Relaxed surfaces of RbY21Ni14Si14Cl14 (P-3)

Miller indices refer to the conventional cell with roughly a = 10.5 Å, c = 15.7 Å. A slab's termination, or an adsorbate's site, needn't be the most stable one. Unless it was free, the lattice is the bulk crystal's, which may come from another functional.

A (21-30) slab (56 Cl, 56 Ni, 4 Rb, 56 Si and 84 Y atoms), relaxed in r2SCAN+rVV10 with the first 116 atoms held:
256
Lattice="15.6971 0 0 0 27.7745 0 0 0 30.7902" pbc="T T F"
Cl 13.342 7.098 12.337
Si 5.877 7.081 12.378
Ni 9.798 7.085 12.367
Cl 2.377 19.839 12.532
Ni 5.901 19.839 12.532
Si 9.83 19.839 12.532
Y 4.058 4.816 12.706
Y 7.851 4.814 12.696
Y 11.642 4.805 12.695
Si 5.856 17.571 12.863
Ni 9.796 17.573 12.854
Cl 13.325 17.57 12.867
Cl 2.372 2.543 13.025
Si 9.841 2.547 13.024
Ni 5.902 2.556 13.021
Y 4.058 15.297 13.179
Y 7.851 15.306 13.182
Y 11.642 15.311 13.175
Si 5.877 0.294 13.349
Ni 9.798 0.283 13.351
Cl 13.342 0.251 13.354
Cl 2.372 13.043 13.519
Ni 5.902 13.033 13.51
Si 9.841 13.041 13.516
Rb 0 25.791 13.677
Y 4.131 25.791 13.677
Y 7.849 25.791 13.677
Y 11.566 25.791 13.677
Si 5.856 10.766 13.838
Ni 9.796 10.774 13.844
Cl 13.325 10.764 13.835
Ni 5.899 23.524 14.003
Si 9.82 23.512 14.005
Cl 2.355 23.556 14
Y 4.055 8.496 14.179
Y 7.846 8.501 14.172
Y 11.639 8.51 14.175
Si 5.856 21.26 14.33
Ni 9.796 21.251 14.333
Cl 13.325 21.264 14.329
Cl 2.372 6.237 14.487
Ni 5.902 6.234 14.5
Si 9.841 6.236 14.491
Y 11.639 18.991 14.648
Y 4.055 19.002 14.659
Y 7.846 18.993 14.658
Si 5.867 3.968 14.822
Ni 9.796 3.968 14.822
Cl 13.32 3.968 14.822
Cl 2.355 16.709 15.017
Ni 5.899 16.722 14.987
Si 9.82 16.726 14.976
Y 4.058 1.711 15.147
Y 7.851 1.704 15.153
Y 11.642 1.707 15.161
Si 5.877 14.448 15.304
Ni 9.798 14.455 15.313
Cl 13.342 14.474 15.34
Cl 2.355 27.188 15.451
Ni 5.899 27.206 15.477
Si 9.82 27.214 15.486
Y 4.055 12.18 15.629
Y 7.846 12.184 15.637
Y 11.639 12.177 15.644
Si 5.877 24.936 15.814
Ni 9.798 24.94 15.803
Cl 13.342 24.953 15.774
Cl 2.377 9.919 15.968
Ni 5.901 9.919 15.968
Si 9.83 9.919 15.968
Y 4.058 22.671 16.142
Y 7.851 22.669 16.132
Y 11.642 22.66 16.131
Si 5.856 7.652 16.3
Ni 9.796 7.653 16.29
Cl 13.325 7.65 16.303
Cl 2.372 20.398 16.461
Ni 5.902 20.411 16.457
Si 9.841 20.402 16.461
Y 4.058 5.377 16.615
Y 7.851 5.386 16.618
Y 11.642 5.392 16.611
Si 5.877 18.149 16.785
Ni 9.798 18.138 16.787
Cl 13.342 18.106 16.79
Ni 5.902 3.113 16.946
Cl 2.372 3.123 16.955
Si 9.841 3.121 16.952
Rb 0 15.871 17.113
Y 4.131 15.871 17.113
Y 7.849 15.871 17.113
Y 11.566 15.871 17.113
Si 5.856 0.847 17.274
Cl 13.325 0.844 17.271
Ni 9.796 0.854 17.28
Cl 2.355 13.637 17.436
Ni 5.899 13.605 17.439
Si 9.82 13.593 17.441
Y 4.055 26.351 17.615
Y 7.846 26.356 17.608
Y 11.639 26.365 17.611
Si 5.856 11.341 17.766
Ni 9.796 11.331 17.769
Cl 13.325 11.345 17.766
Cl 2.372 24.092 17.923
Ni 5.902 24.089 17.937
Si 9.841 24.091 17.927
Y 4.055 9.082 18.095
Y 7.846 9.074 18.094
Y 11.639 9.072 18.085
Si 5.867 21.823 18.259
Ni 9.796 21.823 18.259
Cl 13.32 21.823 18.259
Ni 5.899 6.802 18.423
Si 9.82 6.806 18.412
Cl 2.355 6.789 18.453
Cl 12.394 23.714 7.682
Y 10.9 21.611 8.379
Cl 13.105 6.505 8.53
Si 9.355 19.232 8.588
Ni 7.062 19.123 8.805
Si 9.861 2.058 8.947
Si 6.372 16.949 8.88
Y 7.831 4.139 8.992
Y 11.606 4.269 9.023
Cl 13.057 16.877 8.959
Ni 8.734 17.116 9.06
Ni 5.864 1.919 9.267
Y 7.826 14.422 9.281
Si 5.761 27.467 9.306
Y 4.285 14.763 9.396
Si 9.942 12.432 9.482
Y 11.584 14.71 9.462
Ni 9.739 27.628 9.523
Ni 5.952 12.387 9.739
Y 7.841 25.519 9.7
Si 5.943 10.123 9.794
Cl 2.437 12.854 9.755
Y 11.468 25.191 9.779
Cl 13.292 27.183 9.765
Y 4.171 25.232 9.938
Ni 9.671 10.245 10.033
Ni 8.612 20.885 10.003
Cl 12.825 20.768 10.061
Cl 2.565 23.107 10.117
Si 9.349 23.073 10.076
Cl 13.377 10.007 10.169
Ni 6.917 22.869 10.228
Y 4.305 7.833 10.263
Rb 15.665 7.817 10.344
Y 7.854 7.951 10.3
Y 11.55 7.998 10.273
Si 6.248 20.681 10.298
Y 11.421 18.378 10.517
Ni 6.073 5.682 10.622
Si 9.805 5.699 10.563
Cl 2.441 5.881 10.649
Y 4.369 18.443 10.647
Si 5.859 3.443 10.886
Ni 9.798 3.391 10.878
Cl 13.37 3.402 10.867
Cl 2.541 16.343 10.86
Ni 5.983 16.15 11.033
Si 9.738 16.104 11.003
Y 7.825 1.15 11.138
Y 11.624 1.069 11.13
Y 7.86 18.362 11.107
Y 4.14 1.137 11.259
Ni 9.758 13.824 11.359
Si 5.924 13.892 11.436
Cl 13.333 13.889 11.37
Cl 2.373 26.634 11.536
Ni 5.932 26.654 11.508
Y 4.066 11.629 11.593
Si 9.761 26.642 11.573
Y 7.86 11.581 11.694
Y 11.666 11.574 11.66
Si 5.975 24.348 11.841
Cl 2.422 9.318 11.896
Cl 13.242 24.301 11.857
Ni 9.701 24.382 11.888
Ni 5.905 9.359 12.007
Si 9.824 9.334 12.083
Y 4.172 22.08 12.063
Y 11.493 22.118 12.152
Y 7.856 22.086 12.476
Y 7.841 19.576 18.314
Y 4.204 19.543 18.639
Si 5.873 4.553 18.707
Y 11.525 19.582 18.728
Ni 9.792 4.529 18.783
Cl 13.275 4.569 18.894
Ni 5.996 17.28 18.902
Si 9.722 17.314 18.949
Cl 2.455 17.361 18.934
Y 4.031 2.314 19.13
Y 7.837 2.307 19.096
Y 11.632 2.258 19.198
Si 5.936 15.019 19.217
Ni 9.765 15.008 19.282
Cl 13.324 15.027 19.255
Cl 2.364 -0.002 19.42
Ni 5.939 0.063 19.432
Si 9.773 27.77 19.354
Y 11.557 12.75 19.531
Y 7.872 12.738 19.653
Y 4.073 12.818 19.66
Y 7.838 23.299 19.684
Ni 9.714 25.512 19.757
Si 5.959 25.558 19.788
Si 9.838 10.444 19.904
Cl 2.328 10.485 19.923
Ni 5.899 10.496 19.912
Cl 13.156 25.318 19.93
Cl 13.257 8.006 20.141
Y 11.328 23.219 20.143
Si 5.892 8.188 20.227
Ni 9.624 8.205 20.168
Y 4.276 23.284 20.273
Rb 0.032 6.071 20.446
Y 4.147 5.889 20.517
Y 7.843 5.936 20.49
Y 11.392 6.055 20.527
Si 9.45 20.981 20.493
Cl 2.32 3.88 20.622
Ni 8.78 18.793 20.562
Si 6.348 18.589 20.714
Cl 13.132 18.555 20.673
Cl 2.872 20.894 20.729
Ni 6.026 3.642 20.757
Ni 7.085 20.777 20.788
Y 11.526 16.43 20.852
Cl 13.261 1.033 21.035
Si 9.754 3.764 20.996
Cl 2.406 14.479 21.025
Y 4.229 16.471 21.011
Ni 9.745 1.5 21.051
Y 7.856 16.143 21.091
Si 5.755 1.455 21.308
Ni 5.958 14.033 21.267
Y 4.113 26.951 21.328
Y 11.412 26.898 21.394
Ni 9.833 11.968 21.523
Si 9.936 14.195 21.484
Y 7.871 27.24 21.509
Ni 6.963 24.545 21.73
Y 4.091 9.618 21.767
Y 7.866 9.748 21.798
Si 5.836 11.829 21.843
Cl 2.64 24.785 21.832
Si 9.325 24.712 21.911
Ni 8.636 22.539 21.985
Si 6.343 22.43 22.202
Cl 2.592 7.383 22.261
Y 4.797 20.051 22.411
Cl 3.304 17.948 23.108

A (3-2-11) slab (56 Cl, 56 Ni, 4 Rb, 56 Si and 84 Y atoms), relaxed in r2SCAN+rVV10 with the first 103 atoms held:
256
Lattice="18.8839 0 0 -4.2944 23.634 0 0 0 30.0012" pbc="T T F"
Ni 7.18 22.873 12.265
Y 4.315 21.989 12.365
Y 15.45 2.12 12.527
Cl 18.159 3.074 12.463
Ni 1.443 21.092 12.459
Si 12.742 1.114 12.58
Si 13.631 10.237 12.627
Y 10.883 9.281 12.697
Ni 1.765 13.903 12.742
Cl 8.205 8.234 12.764
Y -1.108 13.006 12.839
Ni 14.908 12.112 12.934
Cl 8.447 17.764 12.942
Y 5.805 16.741 13.002
Si 8.205 1.268 13.111
Si 3.053 15.772 13.053
Y 5.462 0.307 13.174
Ni 15.23 4.919 13.224
Cl -1.515 22.903 13.188
Y 12.36 4.027 13.322
Ni 9.489 3.136 13.42
Si 16.514 6.787 13.534
Y 0.374 7.747 13.47
Cl 3.057 8.786 13.456
Y 14.62 14.948 13.643
Si -1.512 15.917 13.591
Cl 11.978 13.924 13.702
Ni 5.517 19.577 13.71
Y 2.65 18.683 13.805
Ni -0.224 17.786 13.902
Y 9.543 22.408 13.947
Cl 12.221 23.455 13.88
Si 6.795 21.451 14.017
Y 9.269 5.935 14.117
Si 11.978 6.941 14.064
Cl 6.561 4.981 14.181
Ni 0.099 10.597 14.185
Y 16.111 9.7 14.28
Ni 13.246 8.816 14.38
Y 4.134 13.443 14.418
Cl 6.777 14.468 14.39
Si 1.369 12.485 14.49
Si 2.24 21.598 14.543
Cl -3.155 19.607 14.648
Y -0.507 20.621 14.619
Ni 13.564 1.62 14.663
Y 10.69 0.725 14.765
Y 17.598 4.46 14.919
Cl 1.368 5.493 14.87
Ni 3.529 23.468 14.858
Si 14.836 3.503 14.988
Rb 5.836 8.055 15.001
Si 15.719 12.606 15.013
Cl 10.304 10.616 15.131
Y 12.958 11.649 15.082
Ni 3.849 16.276 15.144
Y 0.982 15.384 15.237
Ni -1.893 14.489 15.338
Y 7.884 19.123 15.382
Cl 10.532 20.137 15.354
Si 10.303 3.625 15.511
Si 5.137 18.145 15.458
Cl 4.894 1.642 15.611
Y 7.538 2.666 15.583
Ni 17.31 7.294 15.622
Y 14.445 6.409 15.721
Ni 11.573 5.513 15.816
Cl 5.111 11.128 15.82
Si -0.306 9.169 15.937
Y 2.402 10.174 15.884
Si 0.582 18.292 15.984
Cl 14.04 16.289 16.121
Y -2.166 17.336 16.054
Ni 7.601 21.958 16.099
Y 4.727 21.061 16.196
Cl -0.307 2.185 16.299
Ni 1.86 20.166 16.291
Si 13.184 0.193 16.41
Y 15.935 1.162 16.358
Cl 8.615 7.323 16.545
Y 11.298 8.362 16.531
Si 14.041 9.323 16.467
Ni 2.182 12.974 16.581
Y -0.688 12.082 16.679
Ni 15.325 11.191 16.777
Y 6.21 15.802 16.827
Cl 8.892 16.841 16.813
Si 8.618 0.338 16.948
Si 3.466 14.842 16.891
Y 1.572 23.002 16.999
Ni 15.647 3.998 17.067
Cl -1.07 21.979 17.059
Y 12.78 3.103 17.162
Cl 3.467 7.875 17.237
Ni 9.906 2.207 17.259
Y 0.789 6.828 17.304
Si 16.925 5.872 17.374
Si -1.07 14.995 17.421
Cl 12.397 13.036 17.538
Y 15.105 13.99 17.474
Ni 5.934 18.651 17.542
Y 3.063 17.755 17.637
Ni 0.197 16.871 17.736
Si -1.589 11.402 8.337
Cl 4.027 12.685 8.35
Ni 15.512 9.957 8.41
Y 1.414 12.097 8.359
Ni 11.138 0.262 8.603
Si 12.323 2.161 8.642
Cl 8.424 8.972 8.585
Si 13.544 11.072 8.713
Y 4.021 22.983 8.749
Cl 17.606 3.808 8.827
Y 15.018 3.1 8.853
Y 10.877 9.966 8.961
Ni 15.278 12.474 9.023
Y -1.351 14.226 9.034
Ni 1.376 14.917 9.069
Si 2.64 16.802 9.129
Si 7.728 2.166 9.155
Y 5.322 17.824 9.281
Cl 2.635 0.056 9.368
Cl 2.284 9.681 9.379
Cl 7.954 18.368 9.383
Y 5.122 1.164 9.574
Y 11.936 4.915 9.555
Ni 14.688 5.974 9.577
Si 15.615 8.04 9.636
Y -0.392 8.889 9.582
Ni 9.15 3.893 9.657
Si -2.037 16.968 9.67
Cl 16.039 0.73 10.038
Cl 11.762 14.856 9.952
Y 14.304 15.844 9.996
Y 2.244 19.573 10.031
Ni 4.983 20.55 9.99
Y 9.045 23.423 10.132
Ni -0.552 18.612 10.159
Si 6.366 22.348 10.155
Y 8.878 6.912 10.318
Si 11.656 7.778 10.28
Ni 13.369 9.401 10.267
Ni -0.402 11.589 10.347
Y 3.686 14.363 10.484
Cl 6.347 6.058 10.642
Cl 6.366 15.368 10.565
Si 0.914 13.431 10.72
Si 1.848 22.47 10.694
Ni 13.098 2.549 10.799
Cl 0.728 6.573 10.802
Y 15.813 10.681 10.837
Y -0.874 21.456 10.796
Y 10.268 1.666 10.866
Y 17.035 5.475 10.93
Ni 7.412 0.769 11.003
Y 12.746 12.525 11.049
Cl 10.085 11.518 11.078
Si 15.389 13.569 11.135
Cl -3.466 20.7 11.094
Si 14.352 4.422 11.196
Ni 3.435 17.187 11.28
Y 0.573 16.358 11.385
Rb 0.085 0.132 11.535
Ni -2.253 15.473 11.468
Y 7.484 20.039 11.502
Cl 10.101 21.118 11.451
Y 7.154 3.669 11.632
Si 9.92 4.557 11.674
Ni 16.836 8.222 11.709
Si 4.68 19.073 11.683
Cl 4.435 2.585 11.752
Ni 11.194 6.409 11.995
Y 14.026 7.276 12.028
Y 2.06 11.077 11.998
Cl 4.697 12.091 12.015
Rb 9.265 14.718 12.027
Si -0.617 10.07 12.127
Cl 13.607 17.219 12.245
Y -2.605 18.318 12.176
Si 0.191 19.224 12.188
Cl 12.629 22.499 17.734
Si 7.19 20.518 17.811
Y 9.985 21.418 17.825
Si 12.294 6.037 17.874
Cl 7.001 4.018 17.996
Y 9.615 5.03 18.007
Y 16.532 8.838 17.966
Ni 0.48 9.702 18.004
Cl 7.245 13.527 18.235
Ni 13.729 7.88 18.291
Si 1.753 11.555 18.325
Si 2.702 20.667 18.321
Y 4.519 12.443 18.367
Ni 13.926 0.629 18.534
Rb 11.592 15.972 18.507
Cl -2.731 18.618 18.546
Y -0.127 19.738 18.486
Y 6.81 23.387 18.612
Ni 3.968 22.547 18.721
Si 16.205 11.689 18.805
Si 15.188 2.526 18.865
Y 17.891 3.505 18.877
Cl 1.591 4.645 18.91
Cl 10.844 19.034 18.905
Ni 4.26 15.34 18.997
Y 13.532 10.623 19.076
Y 1.404 14.444 19.133
Y 14.751 5.407 19.155
Cl 10.955 9.528 19.204
Ni -1.425 13.562 19.205
Y 8.25 18.297 19.218
Si 10.762 2.676 19.282
Si 5.536 17.267 19.303
Cl 5.328 10.055 19.354
Cl 5.383 0.68 19.5
Y 7.982 1.74 19.529
Ni 12.081 4.519 19.658
Ni 17.17 6.732 19.737
Si 0.013 8.34 19.724
Y 2.796 9.201 19.68
Si 1.01 17.394 19.833
Ni 7.918 21.135 19.846
Y -1.67 16.325 19.866
Y 16.286 0.241 19.992
Cl 14.517 15.376 19.967
Ni 2.393 19.186 20.004
Y 5.132 20.161 19.966
Cl -0.138 1.239 20.103
Ni 2.525 12.218 20.342
Si 9.423 22.767 20.324
Y 12.085 7.21 20.421
Si 14.965 8.051 20.359
Ni 15.885 10.123 20.419
Y -0.257 11.201 20.446
Y 6.556 14.943 20.423
Cl 9.41 6.426 20.638
Cl 9.039 16.056 20.641
Cl -0.526 21.274 20.696
Y 2.062 21.963 20.711
Si 3.951 13.941 20.844
Ni 10.311 1.19 20.934
Si 4.773 22.927 20.874
Y 13.031 1.872 20.959
Ni 15.29 3.619 20.966
Y 0.821 6.132 21.008
Y 15.542 13.008 21.148
Si 17.033 5.014 21.226
Cl 12.956 12.292 21.175
Y 3.355 16.757 21.243
Cl 3.24 7.176 21.447
Si -0.648 13.956 21.358
Ni 0.522 15.864 21.4
Y 10.276 4.005 21.649
Ni 15.075 6.131 21.576
Cl 7.669 3.42 21.669
Si 13.285 4.694 21.664

A (3-1-21) slab (56 Cl, 56 Ni, 4 Rb, 56 Si and 84 Y atoms), relaxed in r2SCAN+rVV10 with the first 79 atoms held:
256
Lattice="18.8839 0 0 4.2944 23.634 0 0 0 29.3073" pbc="T T F"
Si 7.761 2.464 12.829
Si 5.663 5.828 12.813
Si 3.596 9.21 12.831
Si 20.396 12.589 12.824
Si 18.301 15.961 12.826
Si 16.213 19.323 12.829
Si 14.119 22.715 12.829
Rb 15.966 0.53 12.962
Si 3.224 1.979 13.094
Si 1.13 5.372 13.095
Si 17.925 8.734 13.097
Si 15.831 12.105 13.099
Si 13.747 15.484 13.092
Si 11.679 18.866 13.11
Si 9.582 22.23 13.094
Y 0.516 2.65 13.845
Y 17.252 5.997 13.823
Y 15.177 9.357 13.826
Y 13.079 12.751 13.824
Y 11 16.118 13.84
Y 8.914 19.489 13.842
Y 6.838 22.861 13.821
Ni 8.556 0.625 13.939
Ni 6.477 4 13.938
Ni 4.393 7.374 13.939
Ni 2.307 10.75 13.938
Ni 19.108 14.126 13.932
Ni 17.024 17.498 13.941
Ni 14.941 20.879 13.937
Y 5.691 1.177 14.638
Cl 16.691 3.276 14.568
Y 3.606 4.558 14.64
Cl 14.598 6.689 14.591
Y 1.521 7.938 14.642
Cl 12.499 10.047 14.616
Y 18.324 11.312 14.636
Cl 10.437 13.429 14.593
Y 16.234 14.689 14.637
Cl 8.352 16.812 14.58
Y 14.157 18.06 14.643
Cl 6.271 20.191 14.589
Y 12.066 21.438 14.644
Cl 23.04 23.582 14.568
Cl 11.498 2.426 14.689
Cl 9.405 5.839 14.712
Cl 7.351 9.167 14.711
Cl 5.236 12.558 14.691
Cl 3.155 15.937 14.7
Cl 19.954 19.32 14.687
Cl 17.892 22.703 14.663
Ni 2.819 1.741 15.341
Ni 19.62 5.116 15.342
Ni 17.54 8.49 15.341
Ni 15.45 11.87 15.343
Ni 13.367 15.251 15.339
Ni 11.283 18.623 15.348
Ni 9.2 21.999 15.342
Y 6.697 6.465 15.435
Y 2.592 13.26 15.438
Y 19.391 16.631 15.44
Y 8.844 3.118 15.457
Y 4.668 9.888 15.459
Y 17.312 19.998 15.456
Y 15.214 23.392 15.454
Si 8.171 0.381 16.183
Si 6.083 3.743 16.185
Si 3.988 7.136 16.186
Si 1.925 10.519 16.186
Si 18.711 13.883 16.17
Si 16.644 17.265 16.188
Si 14.56 20.644 16.181
Rb 10.13 8.585 16.318
Si 7.911 23.539 16.449
Si 1.549 3.287 16.467
Si 18.336 6.651 16.451
Si 16.272 10.034 16.45
Si 14.178 13.426 16.451
Si 12.089 16.789 16.454
Si 9.995 20.16 16.456
Cl 20.888 19.873 7.914
Cl 12.458 3.008 7.955
Cl 10.398 6.42 7.999
Cl 8.274 9.803 7.956
Cl 6.276 13.273 8.137
Cl 4.25 16.546 8.138
Cl 18.92 23.329 8.138
Ni 3.891 2.407 8.766
Ni 1.798 5.778 8.768
Ni 18.602 9.156 8.77
Ni 16.534 12.528 8.771
Ni 14.463 15.907 8.767
Ni 12.398 19.311 8.773
Ni 10.286 22.679 8.764
Y 3.737 13.964 8.947
Y 18.55 20.779 8.95
Y 12.179 0.514 8.953
Y 10.143 3.925 8.995
Y 8.056 7.312 8.995
Y 5.94 10.664 9.003
Y 20.646 17.41 8.996
Si 3.193 11.274 9.539
Si 19.97 14.678 9.536
Si 15.817 21.421 9.511
Si 9.46 1.182 9.569
Si 7.391 4.564 9.559
Si 5.304 7.933 9.566
Si 17.918 18.057 9.572
Si 4.893 0.695 9.725
Si 2.782 4.053 9.727
Si 19.592 7.438 9.728
Si 17.511 10.807 9.737
Si 15.44 14.181 9.73
Rb 7.098 16.043 9.658
Si 13.375 17.569 9.716
Si 11.282 20.966 9.719
Y 2.171 1.324 10.525
Ni 8.094 2.671 10.533
Y 18.95 4.72 10.528
Ni 6.017 6.043 10.528
Y 16.861 8.078 10.528
Ni 3.921 9.404 10.538
Y 14.778 11.454 10.527
Ni 20.692 12.771 10.527
Y 12.725 14.836 10.514
Ni 18.623 16.164 10.536
Y 10.691 18.257 10.532
Ni 16.536 19.54 10.526
Y 8.549 21.61 10.513
Ni 14.458 22.913 10.525
Cl 9.974 15.535 11.121
Cl 7.935 18.84 11.117
Cl 18.324 1.979 11.231
Y 5.265 3.257 11.235
Cl 16.265 5.357 11.207
Y 3.18 6.626 11.236
Cl 14.179 8.755 11.209
Y 19.978 9.997 11.248
Cl 12.091 12.146 11.196
Cl 5.843 22.258 11.188
Y 17.891 13.37 11.251
Y 15.813 16.748 11.251
Y 13.728 20.133 11.252
Y 11.643 23.517 11.252
Cl 13.194 1.132 11.437
Cl 6.939 11.291 11.449
Cl 4.832 14.643 11.411
Cl 21.661 18.024 11.437
Cl 19.561 21.411 11.431
Cl 11.116 4.528 11.455
Cl 9.034 7.914 11.464
Ni 4.495 0.439 11.941
Ni 2.402 3.815 11.945
Ni 19.201 7.195 11.943
Ni 15.035 13.943 11.946
Ni 12.952 17.321 11.939
Ni 10.867 20.697 11.94
Ni 17.113 10.565 11.95
Y 10.497 1.83 12.142
Y 8.424 5.203 12.131
Y 6.341 8.575 12.132
Y 4.246 11.934 12.128
Y 21.032 15.326 12.123
Y 18.967 18.693 12.138
Y 16.816 22.038 12.102
Y 0.892 0.549 17.145
Y 17.689 3.921 17.145
Y 15.614 7.293 17.129
Y 11.439 14.07 17.134
Y 9.366 17.429 17.138
Y 7.269 20.821 17.137
Y 13.58 10.716 17.157
Ni 6.92 1.936 17.333
Ni 4.83 5.312 17.333
Ni 2.739 8.69 17.336
Ni 19.547 12.066 17.334
Ni 17.463 15.444 17.335
Ni 15.382 18.823 17.33
Ni 13.303 22.2 17.325
Cl 17.074 1.206 17.833
Cl 14.988 4.588 17.833
Cl 12.9 7.974 17.842
Cl 10.823 11.343 17.845
Cl 4.568 21.456 17.848
Cl 8.727 14.727 17.851
Cl 6.666 18.103 17.89
Y 4.014 2.476 17.989
Y 1.923 5.848 17.991
Y 18.724 9.218 17.986
Y 16.64 12.604 17.99
Y 14.559 15.989 17.987
Y 12.484 19.367 17.98
Y 10.395 22.74 17.982
Cl 11.949 0.384 18.081
Cl 9.855 3.778 18.088
Cl 7.789 7.146 18.075
Cl 5.689 10.501 18.11
Cl 18.333 20.624 18.095
Cl 3.596 13.908 18.173
Cl 20.431 17.235 18.167
Y 9.282 1.068 18.696
Ni 1.142 3.037 18.719
Y 7.181 4.418 18.7
Ni 17.942 6.408 18.714
Y 5.078 7.81 18.704
Ni 15.861 9.789 18.718
Y 3 11.158 18.711
Ni 13.782 13.17 18.719
Y 19.737 14.513 18.693
Ni 11.71 16.551 18.716
Y 17.709 17.945 18.709
Ni 9.63 19.935 18.721
Y 15.663 21.329 18.694
Ni 7.532 23.308 18.714
Si 12.927 21.97 19.549
Si 6.539 1.699 19.56
Si 4.454 5.079 19.566
Si 2.35 8.438 19.565
Si 19.148 11.802 19.567
Si 17.055 15.208 19.569
Rb 4.386 16.691 19.587
Si 14.993 18.597 19.557
Si 1.881 1.164 19.844
Si 18.672 4.53 19.846
Si 16.593 7.906 19.839
Si 12.436 14.672 19.841
Si 10.384 18.052 19.839
Si 8.284 21.452 19.84
Si 14.523 11.297 19.863
Y 17.98 1.764 20.316
Y 15.888 5.144 20.309
Y 13.834 8.541 20.339
Y 11.752 11.929 20.341
Y 9.68 15.296 20.302
Y 5.503 22.053 20.303
Y 7.697 18.74 20.361
Ni 5.247 3.234 20.526
Ni 3.158 6.607 20.531
Ni 19.957 9.975 20.536
Ni 17.871 13.363 20.523
Ni 15.784 16.758 20.531
Ni 13.721 20.138 20.527
Ni 11.641 23.501 20.524
Y 4.483 0.454 21.021
Y 2.388 3.811 21.007
Y 19.179 7.171 21.015
Y 17.105 10.544 21.022
Y 15.02 13.94 21.024
Y 12.963 17.319 21.022
Y 10.889 20.712 21.018
Cl 11.371 9.362 21.086
Cl 7.191 16.154 21.133
Cl 5.157 19.441 21.131
Cl 15.583 2.618 21.199
Cl 13.488 6.009 21.188
Cl 9.333 12.775 21.199
Cl 21.983 22.864 21.208

A (10-10) slab (28 Cl, 28 Ni, 2 Rb, 28 Si and 42 Y atoms), relaxed in r2SCAN+rVV10 with the first 70 atoms held:
128
Lattice="10.4978 0 0 0 15.6971 0 0 0 34.0942" pbc="T T F"
Si 0.754 5.856 12.284
Ni 0.744 9.796 12.284
Cl 0.758 13.325 12.283
Y 9.011 4.055 12.712
Y 9.003 7.846 12.716
Y 9.004 11.639 12.726
Cl 6.726 2.355 13.125
Ni 6.749 5.899 13.148
Si 6.756 9.82 13.158
Si 4.496 5.877 13.593
Ni 4.5 9.798 13.582
Cl 4.509 13.342 13.551
Y 2.247 4.055 14.029
Y 2.248 7.846 14.02
Y 2.239 11.639 14.016
Cl 0 2.377 14.448
Ni 0 5.901 14.448
Si 0 9.83 14.448
Si 8.246 5.856 14.877
Ni 8.251 9.796 14.886
Cl 8.244 13.325 14.875
Y 5.994 4.058 15.324
Y 6.001 7.851 15.318
Y 6.009 11.642 15.323
Cl 3.753 2.372 15.74
Si 3.752 9.841 15.743
Ni 3.747 5.902 15.752
Si 1.497 5.856 16.184
Ni 1.502 9.796 16.175
Cl 1.496 13.325 16.188
Y 9.738 4.055 16.605
Y 9.745 7.846 16.609
Y 9.753 11.639 16.604
Ni 7.496 5.902 17.041
Cl 7.503 2.372 17.053
Si 7.5 9.841 17.05
Si 5.249 5.867 17.479
Ni 5.249 9.796 17.479
Cl 5.249 13.32 17.479
Y 3.01 4.058 17.911
Y 3.001 7.851 17.908
Y 3.002 11.642 17.899
Ni 0.749 5.899 18.345
Si 0.753 9.82 18.334
Cl 0.74 2.355 18.376
Si 8.991 5.877 18.77
Ni 8.998 9.798 18.779
Cl 9.02 13.342 18.802
Y 6.743 4.058 19.202
Y 6.744 7.851 19.211
Y 6.736 11.642 19.215
Cl 4.491 2.372 19.644
Ni 4.504 5.902 19.643
Si 4.494 9.841 19.643
Si 2.26 5.877 20.074
Ni 2.248 9.798 20.076
Cl 2.217 13.342 20.083
Rb 0 0 20.509
Y 0 4.131 20.509
Y 0 7.849 20.509
Y 0 11.566 20.509
Cl 8.281 2.355 20.936
Ni 8.249 5.899 20.943
Si 8.238 9.82 20.945
Si 6.003 5.856 21.376
Ni 5.993 9.796 21.375
Cl 6.007 13.325 21.375
Y 3.762 4.055 21.804
Y 3.754 7.846 21.808
Y 3.755 11.639 21.817
Ni 2.087 7.016 8.115
Si 2.277 9.254 8.091
Si 10.414 6.367 8.323
Cl 10.407 13.038 8.403
Ni 0.134 8.73 8.489
Y 8.27 4.316 8.935
Y 7.957 7.849 8.878
Y 8.284 11.548 9.006
Si 5.985 9.935 9.189
Cl 6.357 2.422 9.446
Ni 5.962 6.007 9.382
Si 3.709 6.074 9.456
Ni 3.767 9.648 9.646
Y 1.45 4.356 9.98
Y 1.557 11.546 9.989
Cl 3.602 13.377 9.984
Cl 9.876 2.524 10.316
Ni 9.757 5.995 10.519
Y 1.55 7.86 10.501
Si 9.769 9.737 10.494
Cl 7.503 13.368 10.941
Si 7.531 5.945 11.039
Ni 7.503 9.785 10.983
Y 5.221 4.209 11.251
Y 5.217 11.63 11.342
Rb 5.189 0.06 11.443
Y 5.258 7.893 11.448
Cl 2.973 2.494 11.633
Ni 3.047 5.893 11.764
Si 3.02 9.882 11.869
Cl 1.517 2.387 22.222
Ni 1.5 5.923 22.249
Si 1.517 9.782 22.234
Si 9.771 5.908 22.664
Ni 9.74 9.764 22.709
Cl 9.823 13.292 22.703
Y 7.512 7.838 23.126
Y 7.567 4.074 23.204
Y 7.505 11.638 23.189
Si 5.225 9.814 23.477
Cl 5.241 2.365 23.577
Ni 5.258 5.934 23.557
Si 2.962 5.912 23.974
Ni 2.966 9.725 24.084
Cl 2.888 13.233 24.069
Y 0.693 4.084 24.377
Y 0.726 7.879 24.389
Y 0.758 11.41 24.368
Cl 9.193 2.307 24.459
Ni 8.887 6.004 24.739
Si 9.005 9.777 24.933
Cl 6.423 13.362 25.023
Ni 6.744 9.698 25.144
Si 6.699 5.871 25.39
Y 4.472 4.116 25.469
Y 4.563 7.859 25.496
Y 4.579 11.526 25.47
Cl 2.26 2.792 26.201
